Relaxed structures: amorphous SiO2/HfO2 with an oxide layer of 50% Bi and 50% Ce

Each slab has the added oxide between SiO2 below and HfO2 above. Learned potentials melted, quenched and relaxed it. DFT then relaxed only its middle, for up to 12 steps.

A slab (Bi4Ce4Hf24O110Si24), relaxed in r2SCAN:
166
Lattice="10.5 0 0 0 10.5 0 0 0 30" pbc="T T F"
O 9.89 1.242 5.433
O 2.17 0.05 5.474
O 4.675 0.869 5.499
O 7.197 1.579 5.676
O 4.207 8.718 5.836
O 5.341 3.475 5.955
Si 0.76 0.581 6.127
Si 3.661 10.243 6.104
Si 5.706 1.906 6.219
O 4.379 6.017 6.213
O 2.787 3.875 6.316
Si 8.631 1.666 6.427
Si 4.265 4.461 6.668
Si 4.683 7.5 6.826
O 0.191 9.733 6.833
O 8.65 3.185 7.016
O 0.354 4.46 6.984
O 1.183 1.843 7.052
O 6.298 7.531 7.088
Si 1.56 3.396 7.263
O 8.454 5.859 7.391
Si 9.352 4.511 7.62
O 8.646 0.603 7.669
O 3.704 10.429 7.729
O 5.608 1.663 7.836
Si 7.62 7.162 7.975
O 8.622 8.437 7.972
Si 9.533 9.768 7.976
O 3.813 7.754 8.182
O 4.452 4.374 8.293
Si 4.726 0.668 8.759
O 2.054 3.38 8.809
O 9.582 4.357 9.216
Si 3.584 3.484 9.378
O 10.363 9.823 9.375
O 7.131 6.91 9.506
O 3.952 1.863 9.644
O 5.637 10.213 9.631
Si 3.285 7.665 9.708
O 2.478 9.057 9.875
O 2.164 6.542 10.225
O 4.676 7.182 10.48
Si 1.018 9.515 10.491
O 3.587 4.127 10.848
Si 9.843 4.17 10.796
Si 6.287 7.339 10.817
O 0.666 3.377 11.238
O 10.055 5.767 11.163
Si 6.21 10.352 11.166
O 7.444 0.912 11.302
Si 0.891 6.656 11.333
O 1.321 0.317 11.359
O 0.48 8.222 11.359
O 6.687 8.806 11.383
O 8.552 3.398 11.463
Ce 2.279 2.145 11.948
O 6.555 6.273 12.02
O 4.999 0.363 12.078
Si 8.086 2.064 12.284
O 3.416 8.017 12.447
Ce 3.603 5.702 12.555
O 1.552 6.05 12.695
O 9.359 1.379 13.028
O 3.885 2.886 13.243
O 7.007 2.443 13.462
Si 6.694 6.244 13.671
O 1.288 2.162 13.851
Si 3.337 8.726 13.869
Bi 5.212 1.38 13.983
O 5.121 6.008 14.087
O 7.051 7.715 14.241
O 2.368 10.031 14.162
Si 10.285 1.848 14.28
O 7.666 5.161 14.297
O 4.825 9.182 14.373
O 2.783 7.537 14.826
O 9.593 3.031 15.096
Si 6.211 8.769 15.14
O 10.471 0.444 15.256
O 7.154 10.059 15.253
O 2.991 4.852 15.366
Bi 0.527 7.227 15.434
Si 1.586 10.453 15.562
Ce 7.614 3.534 15.822
O 5.871 2.222 16.196
Ce 4.057 6.367 16.268
O 2.287 1.101 16.407
O 1.419 9.092 16.432
Bi 3.482 3.042 16.457
O 9.54 8.357 16.519
O 5.711 8.201 16.574
Hf 8.696 10.187 16.562
O 5.685 5.022 16.706
O 8.203 1.599 16.939
O 1.409 6.501 17.162
Hf 6.394 1.558 18.145
O 7.337 10 18.111
O 7.427 3.6 18.223
O 2.321 3.724 18.16
Hf 0.556 8.481 18.422
O 9.835 10.223 18.366
O 4.897 3.129 18.521
O 4.506 6.759 18.481
O 4.923 10.498 18.519
Bi 0.796 1.585 18.593
O 10.146 3.617 18.576
O 9.825 6.729 18.597
O 7.074 6.837 18.603
Hf 5.942 8.556 18.706
Hf 6.09 5.053 18.77
Hf 0.826 5.27 18.902
O 1.936 9.874 19.071
O 1.711 7.256 19.538
O 7.534 1.578 19.847
Hf 3.572 0.016 20.041
Hf 3.527 3.308 20.031
Hf 8.713 3.377 19.979
Hf 8.614 10.288 20.048
O 2.312 1.718 20.078
Hf 8.54 6.849 20.089
Hf 3.43 6.696 20.181
O 2.291 4.97 20.313
O 7.516 5.022 20.298
O 7.332 8.682 20.273
O 4.529 8.589 20.396
O 9.951 8.633 20.423
O 9.989 1.558 20.461
O 4.826 5.066 20.472
O 4.746 1.633 20.617
O 10.034 5.149 20.574
O 3.611 3.348 22.183
O 8.862 3.342 22.179
O 3.604 6.857 22.187
O 8.856 6.852 22.18
O 3.602 10.355 22.184
O 8.852 10.352 22.177
O 0.889 3.349 22.371
O 6.139 3.35 22.371
O 0.882 6.852 22.378
O 6.131 6.853 22.381
O 0.88 10.353 22.378
O 6.13 10.351 22.379
Hf 5.017 1.602 22.666
Hf 10.267 1.601 22.663
Hf 5.022 5.099 22.668
Hf 10.273 5.097 22.662
Hf 5.015 8.603 22.672
Hf 10.267 8.602 22.664
Hf 2.355 3.35 23.765
Hf 7.606 3.347 23.762
Hf 7.605 6.85 23.765
Hf 2.353 6.852 23.769
Hf 2.351 10.353 23.768
Hf 7.603 10.35 23.764
O 3.646 1.602 24.14
O 8.896 1.597 24.137
O 3.649 5.101 24.136
O 8.9 5.096 24.13
O 3.644 8.607 24.144
O 8.896 8.602 24.135
O 1.203 1.605 24.193
O 6.455 1.603 24.192
O 1.209 5.099 24.191
O 6.461 5.098 24.192
O 1.204 8.602 24.191
O 6.456 8.601 24.194

A slab (Bi4Ce4Hf24O110Si24), relaxed in r2SCAN:
166
Lattice="10.5 0 0 0 10.5 0 0 0 30" pbc="T T F"
O 2.688 8.373 5.412
O 8.114 7.74 5.509
O 5.634 8.903 5.451
O 8.917 5.226 5.744
O 0.233 7.231 5.733
O 9.83 2.774 5.956
O 2.514 5.866 6.081
Si 4.132 8.754 6.113
O 1.936 1.716 6.232
O 7.098 3.295 6.16
Si 9.237 6.753 6.172
Si 1.753 7.309 6.259
Si 7.04 8.724 6.255
O 4.581 2.198 6.421
O 4.945 4.82 6.402
Si 8.638 3.799 6.457
O 7.721 10.191 6.475
O 3.812 10.216 6.721
O 10.269 0.332 6.828
Si 0.407 1.832 6.783
Si 5.612 3.394 6.825
Si 3.354 1.25 6.933
Si 3.883 5.871 6.977
O 4.424 7.41 7.002
Si 8.854 0.055 7.587
O 9.16 6.843 7.795
O 6.888 8.104 7.777
O 1.863 7.658 7.879
O 8.757 3.938 8.084
O 0.353 2.418 8.322
O 8.46 1.379 8.437
O 5.71 3.415 8.43
O 3.043 1.366 8.501
O 3.432 5.638 8.532
Si 8.254 7.881 8.649
O 9.001 9.326 8.632
Si 9.342 2.672 8.915
Si 2.546 6.866 9.157
O 3.493 8.056 9.732
Si 5.455 3.728 9.997
Si 3.219 1.578 10.075
O 7.792 7.391 10.114
O 1.545 6.232 10.244
O 4.135 2.87 10.432
O 5.396 5.312 10.383
O 9.672 2.747 10.493
O 3.92 0.181 10.56
O 1.758 1.792 10.716
O 6.706 3.181 10.897
Si 3.604 9.141 10.926
Si 0.517 2.563 11.449
Ce 6.281 6.86 11.566
Si 1.154 5.703 11.739
O 1.023 4.071 11.829
O 2.245 9.113 11.807
O 4.729 8.456 11.905
O 10.21 6.377 12.076
Si 7.098 3.6 12.424
O 8.445 4.512 12.434
Bi 10.378 9.955 12.383
O 8.253 10.27 12.45
O 0.142 1.576 12.68
O 2.249 6.206 12.812
O 5.977 4.628 13.054
Si 9.04 5.882 13.091
O 7.804 6.947 13.103
O 5.686 0.294 13.173
O 7.412 2.265 13.243
Si 7.288 0.644 13.371
Ce 2.949 8.175 13.68
O 4.277 2.391 13.992
Bi 4.058 4.529 14.078
O 0.675 8.795 14.126
Si 4.566 0.849 14.225
O 4.428 6.975 14.345
O 3.162 0.01 14.449
O 9.7 5.656 14.555
O 7.667 0.331 14.917
O 5.173 0.417 15.701
O 8.75 8.14 15.857
Bi 6.71 7.467 15.955
Ce 0.132 7.787 16.088
Si 6.733 0.446 16.238
O 4.496 4.661 16.183
Bi 9.474 4.351 16.275
Hf 2.736 0.507 16.552
O 7.767 5.586 16.679
O 1.284 1.668 16.897
O 0.596 5.607 16.864
O 1.753 9.169 16.878
O 7.035 1.788 17.032
O 3.838 2.159 16.985
O 6.837 9.49 16.972
Si 4.181 3.642 17.379
O 5.745 7.362 18.057
O 5.414 3.65 18.5
O 3.006 4.153 18.474
O 0.247 7.475 18.586
O 2.877 0.24 18.665
O 8.145 3.694 18.762
O 0.382 3.756 18.765
Ce 6.874 5.583 18.782
O 2.756 7.255 18.818
O 8.117 7.481 18.826
O 0.32 0.221 18.875
O 5.562 0.331 18.87
O 8.068 0.279 18.947
Hf 1.366 5.641 18.868
Hf 1.332 1.965 18.956
Hf 6.784 9.105 19.037
Hf 6.816 1.97 19.061
Hf 1.507 9.048 19.074
Hf 4.164 0.336 20.284
Hf 4.095 3.837 20.335
Hf 9.421 3.787 20.331
O 5.199 5.595 20.32
Hf 4.028 7.254 20.337
Hf 9.395 7.365 20.338
Hf 9.419 0.261 20.381
O 0.011 5.623 20.371
O 5.228 8.882 20.359
O 10.499 2.04 20.548
O 5.255 2.149 20.546
O 2.72 2.116 20.567
O 0.063 9 20.622
O 2.666 5.469 20.747
O 8.019 5.547 20.748
O 2.743 9.103 20.749
O 7.99 2.091 20.795
O 7.973 9.056 20.816
O 3.856 0.305 22.433
O 9.105 0.307 22.432
O 3.851 3.815 22.43
O 9.102 3.807 22.433
O 3.857 7.307 22.43
O 9.106 7.31 22.43
O 1.329 0.309 22.628
O 6.579 0.307 22.624
O 1.326 3.808 22.628
O 6.576 3.809 22.627
O 1.332 7.31 22.622
O 6.581 7.31 22.629
Hf 2.442 2.059 22.917
Hf 7.693 2.059 22.916
Hf 2.445 5.559 22.914
Hf 7.693 5.559 22.916
Hf 2.448 9.06 22.916
Hf 7.698 9.059 22.917
Hf 5.113 0.307 24.014
Hf 10.36 0.306 24.016
Hf 5.106 3.809 24.014
Hf 10.356 3.807 24.016
Hf 5.11 7.308 24.016
Hf 10.363 7.308 24.012
O 1.006 2.057 24.443
O 3.816 2.064 24.385
O 6.256 2.057 24.439
O 9.065 2.059 24.389
O 1.006 5.559 24.437
O 3.813 5.562 24.391
O 6.255 5.557 24.44
O 9.066 5.561 24.387
O 1.013 9.057 24.439
O 3.821 9.058 24.39
O 6.262 9.06 24.441
O 9.072 9.06 24.39

A slab (Bi4Ce4Hf24O110Si24), relaxed in r2SCAN:
166
Lattice="10.5 0 0 0 10.5 0 0 0 30" pbc="T T F"
O 8.064 9.692 5.371
O 6.904 7.275 5.612
O 8.141 2.042 5.812
O 1.685 6.778 5.882
O 9.667 7.594 5.886
O 1.143 9.414 5.876
O 4.306 6.373 6.008
Si 8.178 8.204 6.076
O 1.596 1.596 6.189
O 2.412 4.269 6.25
Si 8.206 0.493 6.365
Si 0.683 7.931 6.41
Si 2.838 5.842 6.535
O 10.346 3.455 6.564
Si 5.647 7.048 6.664
Si 0.858 0.258 6.758
Si 1.409 3.101 6.823
O 9.749 0.4 6.88
Si 8.802 3.103 6.889
O 8.108 4.556 7.064
O 5.395 8.51 7.394
O 6.993 0.261 7.46
O 7.948 8.412 7.697
O 6.148 6.028 7.812
O 0.767 7.976 8.04
O 2.857 6.079 8.129
Si 6.639 9.309 8.129
O 8.52 2.298 8.285
O 1.36 10.481 8.28
O 1.627 2.932 8.41
Si 7.375 5.182 8.381
Si 0.899 9.18 9.131
O 6.852 3.969 9.315
O 8.25 6.025 9.477
Si 7.679 2.628 9.642
Si 3.129 5.818 9.693
O 6.646 9.416 9.73
O 9.925 9.421 9.804
Si 2.067 3.076 9.949
O 4.43 0.08 9.996
O 3.202 4.23 9.97
O 6.675 1.507 10.162
O 4.53 6.495 10.156
O 2.095 8.986 10.171
Si 5.921 0.133 10.541
O 2.609 1.821 10.737
O 0.712 3.565 10.751
O 2.027 6.346 10.808
O 8.639 2.849 10.963
O 0.005 1.057 11.122
Si 8.024 6.212 11.079
Si 9.836 10.084 11.272
Bi 2.967 10.41 11.407
Si 10.176 2.602 11.505
O 6.561 5.63 11.586
O 8.108 7.738 11.556
Si 5.121 6.401 11.662
O 9.275 5.512 11.869
O 0.372 9.2 12.124
O 8.482 10.262 12.115
O 5.982 10.443 12.162
Si 2.323 6.255 12.402
O 5.357 7.829 12.359
O 3.875 5.747 12.585
Hf 7.059 8.766 12.84
O 10.066 2.718 13.12
O 1.151 5.322 13.106
Si 10.073 5.775 13.234
O 2.15 7.687 13.21
Ce 7.65 1.726 13.371
Si 0.753 8.514 13.499
O 6.382 2.967 13.576
O 10.116 7.343 13.788
O 9.329 4.998 14.45
O 7.142 7.242 14.44
O 0.829 9.712 14.548
O 7.465 9.946 14.558
Bi 5.233 6.655 15.34
O 5.017 8.887 15.334
Ce 0.214 3.217 15.351
O 8.946 1.786 15.463
O 2.404 3.335 15.71
Si 6.3 9.771 15.728
Bi 8.562 6.438 15.945
O 6.099 0.819 16.14
Bi 2.102 10.078 16.318
O 6.798 5.347 16.387
Ce 9.127 0.005 16.579
O 0.097 4.813 16.719
O 0.7 1.211 16.777
O 0.314 8.86 16.907
O 7.137 8.929 16.898
Si 3.23 2.951 17.028
O 3.648 1.401 17.171
O 4.681 3.648 17.391
O 4.957 6.854 17.565
Hf 5.798 1.61 17.969
O 7.727 0.64 18.278
O 2.213 3.317 18.365
Hf 6.023 5.021 18.398
O 7.045 3.262 18.484
O 1.883 6.713 18.54
O 9.879 6.75 18.537
O 5.23 10.192 18.539
O 10.011 3.128 18.609
O 7.26 6.67 18.625
Hf 6.003 8.303 18.592
O 2.002 10.123 18.614
Hf 0.495 5.04 18.7
O 9.994 10.31 18.733
Hf 0.548 8.431 18.925
Hf 0.624 1.507 18.983
O 4.567 1.927 19.722
O 4.39 5.07 19.753
O 4.444 8.176 19.919
Ce 3.614 10.309 20.007
Hf 8.409 3.19 20.069
Hf 3.108 6.704 20.082
Hf 8.551 6.702 20.143
Hf 8.434 10.41 20.117
Hf 3.304 3.373 20.162
O 9.624 4.954 20.25
O 9.592 8.499 20.35
O 7.069 8.656 20.375
O 9.713 1.525 20.481
O 1.988 1.647 20.506
O 1.856 4.955 20.522
O 7.087 4.954 20.498
O 7.155 1.515 20.636
O 1.882 8.405 20.571
O 2.999 3.268 22.208
O 8.255 3.264 22.216
O 3.004 6.763 22.208
O 8.255 6.758 22.213
O 2.999 10.261 22.207
O 8.249 10.267 22.215
O 0.475 3.268 22.412
O 5.725 3.264 22.401
O 0.476 6.767 22.405
O 5.728 6.764 22.41
O 0.469 10.264 22.4
O 5.723 10.266 22.41
Hf 1.585 1.514 22.688
Hf 6.84 1.516 22.699
Hf 1.59 5.018 22.693
Hf 6.842 5.013 22.696
Hf 1.589 8.518 22.69
Hf 6.838 8.515 22.696
Hf 4.252 3.263 23.792
Hf 9.503 3.265 23.803
Hf 4.252 6.763 23.796
Hf 9.505 6.764 23.798
Hf 4.249 10.264 23.795
Hf 9.503 10.263 23.797
O 0.148 1.51 24.216
O 2.953 1.514 24.161
O 5.394 1.518 24.22
O 8.206 1.518 24.175
O 0.15 5.019 24.221
O 2.954 5.019 24.171
O 5.396 5.01 24.215
O 8.206 5.014 24.174
O 0.15 8.517 24.218
O 2.956 8.516 24.165
O 5.397 8.513 24.221
O 8.209 8.514 24.166

A slab (Bi4Ce4Hf24O110Si24), relaxed in r2SCAN:
166
Lattice="10.5 0 0 0 10.5 0 0 0 30" pbc="T T F"
O 3.106 8.949 5.355
O 0.48 10.253 5.384
O 5.95 8.423 5.506
O 4.925 0.256 5.836
O 8.492 9.428 5.943
Si 4.584 9.181 6.033
O 8.967 1.576 6.084
Si 1.683 9.349 6.078
O 7.892 6.78 6.181
Si 9.61 0.079 6.262
Si 7.364 8.308 6.35
O 0.907 7.991 6.471
O 6.48 2.259 6.599
O 8.209 4.13 6.775
O 10.202 5.732 6.894
Si 5.309 1.259 7.04
Si 8.014 2.541 7.006
Si 8.597 5.654 7.125
O 3.987 2.076 7.408
O 2.145 10.183 7.39
Si 0.682 6.831 7.55
O 4.511 8.769 7.627
O 10.131 0.107 7.82
O 2.105 6.207 7.921
O 7.072 8.589 7.934
O 5.833 0.377 8.303
Si 1.116 0.447 8.383
O 1.533 2.036 8.368
O 8.243 2.182 8.578
Si 3.064 2.583 8.606
Si 5.747 9.278 8.572
O 3.358 4.165 8.674
O 8.265 6.064 8.675
O 0.012 7.313 8.954
Si 2.675 5.5 9.241
Si 9.121 6.91 9.746
O 1.338 10.25 9.804
O 3.791 6.359 10.016
O 3.453 1.971 10.075
Si 8.878 2.283 10.086
O 5.715 9.02 10.145
O 1.51 5.087 10.307
O 9.896 3.529 10.408
O 9.67 0.936 10.522
O 8.09 7.932 10.473
O 7.597 2.359 11.028
O 9.664 6.07 10.997
Si 0.516 0.258 11.104
Si 0.144 4.779 11.141
Si 6.683 8.252 11.202
Si 3.075 1.577 11.611
Si 4.084 6.602 11.585
O 5.648 7.077 11.727
O 1.461 1.363 11.813
O 3.838 0.213 12.037
O 0.261 9.438 11.993
O 5.792 3.789 12.05
O 3.076 7.742 12.164
Si 7.115 2.946 12.436
O 3.43 2.775 12.63
O 3.82 5.354 12.564
O 6.929 9.11 12.551
O 0.456 4.882 12.738
Si 4.486 3.934 12.987
O 8.204 3.839 13.167
Ce 0.899 7.88 13.218
O 6.721 1.687 13.387
Ce 4.407 9.225 13.416
O 8.501 6.733 13.776
Bi 9.506 4.923 14.354
Hf 7.66 8.423 14.376
O 4.918 3.868 14.532
O 2.428 8.793 14.492
O 9.854 9.004 14.5
O 5.707 8.104 14.748
O 4.821 0.479 14.767
Si 6.361 0.986 14.773
O 7.49 10.397 15.174
O 10.026 2.279 15.317
O 0.477 6.91 15.304
O 2.278 2.071 15.891
Si 10.055 8.149 15.888
O 6.322 1.937 16.108
Bi 5.681 5.032 16.146
Si 0.783 2.329 16.412
O 8.53 7.951 16.402
Bi 2.662 8.102 16.595
Ce 4.106 1.614 16.809
Ce 8.519 1.979 16.796
O 7.463 4.127 16.966
O 0.549 8.853 16.978
O 0.433 3.779 17.09
O 4.176 3.963 17.107
O 3.658 9.898 17.051
O 0.275 1.153 17.43
Bi 7.191 9.295 18.223
O 8.806 2.749 18.712
O 5.312 8.221 18.679
O 9.032 0.053 18.84
O 5.5 0.453 18.757
O 2.328 3.137 18.847
O 5.713 5.587 18.841
O 2.264 8.473 18.827
Hf 0.546 9.945 18.843
O 5.698 3.057 18.921
O 2.193 5.688 18.877
O 2.316 0.503 18.969
Hf 0.583 4.357 19.019
O 9.229 5.418 18.979
Hf 3.981 4.294 19.212
Hf 7.394 4.292 19.178
Hf 3.932 9.633 19.294
O 7.585 8.008 19.872
O 0.135 8.168 19.991
Hf 5.632 6.987 20.326
Hf 9.043 1.546 20.402
Hf 5.726 1.712 20.448
Hf 2.164 1.859 20.448
O 0.327 2.908 20.404
Hf 9.197 6.837 20.423
Hf 2.133 7.051 20.364
O 3.952 2.915 20.725
O 7.46 2.941 20.728
O 3.897 8.162 20.742
O 0.405 0.384 20.764
O 3.939 5.668 20.805
O 3.973 0.396 20.911
O 7.364 0.403 20.89
O 0.495 5.703 20.873
O 7.367 5.673 20.859
O 2.163 1.554 22.522
O 5.664 1.553 22.525
O 9.165 1.554 22.525
O 2.166 6.806 22.531
O 5.665 6.801 22.528
O 9.168 6.806 22.528
O 2.168 4.278 22.72
O 5.667 4.275 22.722
O 9.168 4.278 22.725
O 2.168 9.526 22.723
O 5.668 9.525 22.72
O 9.166 9.526 22.722
Hf 0.416 0.141 23.006
Hf 3.918 0.139 23.005
Hf 7.418 0.141 23.009
Hf 0.417 5.393 23.013
Hf 3.918 5.392 23.011
Hf 7.417 5.39 23.01
Hf 2.167 2.803 24.108
Hf 5.666 2.803 24.111
Hf 9.167 2.803 24.111
Hf 2.166 8.055 24.116
Hf 5.667 8.054 24.112
Hf 9.166 8.055 24.112
O 0.416 1.508 24.478
O 3.917 1.507 24.476
O 7.418 1.507 24.483
O 0.42 3.948 24.535
O 3.917 3.949 24.536
O 7.416 3.948 24.537
O 0.416 6.76 24.486
O 3.918 6.758 24.484
O 7.417 6.758 24.481
O 0.416 9.202 24.535
O 3.918 9.2 24.536
O 7.415 9.2 24.536

A slab (Bi4Ce4Hf24O110Si24), relaxed in r2SCAN:
166
Lattice="10.5 0 0 0 10.5 0 0 0 30" pbc="T T F"
O 5.563 3.87 5.368
O 8.309 4.967 5.382
O 2.836 3.386 5.602
O 0.028 6.51 5.641
O 0.514 9.245 5.757
O 0.252 3.848 5.865
O 1.137 1.319 6.059
Si 7.028 4.199 6.069
Si 9.777 5.136 6.104
Si 4.324 3.213 6.244
O 6.629 0.207 6.262
O 9.182 0.542 6.281
O 7.637 2.713 6.278
Si 1.472 2.885 6.338
O 4.456 1.588 6.372
O 4.326 9.26 6.421
Si 0.607 7.782 6.471
Si 0.201 0.11 6.592
Si 5.103 0.162 6.814
Si 7.81 1.194 6.777
O 2.194 7.564 6.79
O 6.644 5.121 7.364
Si 3.623 8.075 7.36
O 4.559 6.758 7.574
O 4.365 4.037 7.666
O 9.522 5.233 7.691
O 10.154 7.907 7.795
O 1.792 2.909 7.93
Si 5.218 5.362 8.133
O 0.399 10.289 8.214
O 5.194 0.178 8.421
O 7.838 1.337 8.379
O 3.38 8.829 8.786
Si 10.381 8.952 9.027
O 7.783 6.573 9.143
Si 9.042 5.568 9.206
Si 1.793 2.466 9.486
O 5.877 8.322 9.495
Si 4.714 9.48 9.472
O 5.443 5.634 9.725
O 8.973 9.451 9.678
O 0.198 2.488 9.809
Si 6.501 6.92 10.021
O 2.268 1.009 10.147
O 8.729 4.178 10.05
Ce 7.441 0.564 10.227
O 2.785 3.542 10.153
O 10.075 6.327 10.186
O 0.868 8.478 10.23
O 6.019 2.264 10.724
Si 9.795 3.265 10.873
O 4.857 10.114 10.954
Si 0.155 7.416 11.242
Ce 4.511 3.437 11.417
O 6.875 6.886 11.558
Si 2.26 0.742 11.783
O 9.061 2.063 11.799
O 0.315 4.108 11.77
O 7.394 9.816 11.898
O 1.179 6.606 12.185
O 9.62 8.188 12.224
O 2.835 9.797 12.305
O 0.749 0.805 12.356
O 3.154 1.903 12.447
Si 1.317 5.054 12.639
Si 4.458 9.661 12.555
O 2.867 4.672 12.726
O 4.943 8.121 12.765
Si 8.455 9.114 12.868
Si 9.893 1.286 13.049
Si 6.306 7.255 13.048
O 5.154 3.151 13.59
O 9.161 10.429 13.617
O 8.423 4.173 13.821
O 5.984 5.897 13.78
O 7.519 8.121 13.773
O 4.949 10.498 13.825
O 0.634 4.835 14.116
O 10.171 2.325 14.271
Bi 3.277 3.163 14.609
Si 9.83 3.933 14.577
Hf 6.598 4.118 14.652
O 4.478 4.66 15.731
Bi 5.01 10.316 16.043
O 6.909 2.666 16.067
O 9.734 4.373 16.122
O 7.122 5.367 16.137
O 7.049 9.912 16.201
O 3.786 1.801 16.255
Bi 1.991 7.217 16.531
O 4.006 7.941 16.746
Bi 8.96 10.039 16.791
Ce 5.263 6.001 17.112
O 9.839 7.505 17.135
Hf 8.798 5.74 17.221
O 7.173 7.164 17.755
Hf 7.081 2.521 17.987
O 8.633 1.225 18.125
O 2.83 6.082 18.125
O 1.518 8.631 18.056
O 5.516 1.161 18.194
Hf 3.617 2.279 18.241
O 5.309 3.914 18.374
O 2.157 3.546 18.593
O 8.126 4.311 18.58
O 2.589 0.691 18.828
O 10.313 5.738 18.851
O 8.735 9.274 18.851
O 5.292 9.207 19.085
Hf 10.381 7.846 19.158
Ce 3.378 8.107 19.378
Hf 6.887 7.971 19.508
O 5.355 6.504 19.63
Hf 1.663 5.02 19.799
Hf 8.762 0.469 20.199
O 7.134 1.631 20.186
O 4.419 2.294 20.242
O 8.591 7.029 20.186
O 1.591 7.124 20.166
Hf 5.417 0.501 20.26
O 10.413 1.563 20.34
Hf 5.197 4.413 20.308
Hf 8.867 5.06 20.38
Hf 1.529 0.517 20.483
O 0.179 9.494 20.643
O 0.108 4.297 20.926
O 3.348 4.66 20.892
O 7.084 9.616 20.875
O 3.451 9.76 20.881
O 7.068 4.334 20.968
O 1.783 0.36 22.541
O 5.288 0.358 22.541
O 8.786 0.361 22.542
O 1.792 5.61 22.555
O 5.291 5.609 22.555
O 8.793 5.615 22.561
O 1.787 3.083 22.746
O 5.29 3.083 22.743
O 8.789 3.087 22.75
O 1.791 8.331 22.738
O 5.289 8.328 22.739
O 8.79 8.333 22.747
Hf 0.04 4.201 23.042
Hf 3.539 4.198 23.035
Hf 7.039 4.201 23.04
Hf 0.041 9.449 23.023
Hf 3.54 9.447 23.021
Hf 7.039 9.446 23.025
Hf 1.786 1.608 24.129
Hf 5.287 1.608 24.128
Hf 8.786 1.608 24.131
Hf 1.793 6.864 24.136
Hf 5.29 6.862 24.137
Hf 8.792 6.865 24.143
O 0.035 0.314 24.498
O 3.538 0.315 24.493
O 7.036 0.314 24.497
O 0.048 5.568 24.518
O 3.543 5.567 24.51
O 7.04 5.567 24.515
O 0.037 2.755 24.564
O 3.537 2.756 24.558
O 7.036 2.756 24.562
O 0.044 8.011 24.557
O 3.541 8.012 24.557
O 7.038 8.01 24.558
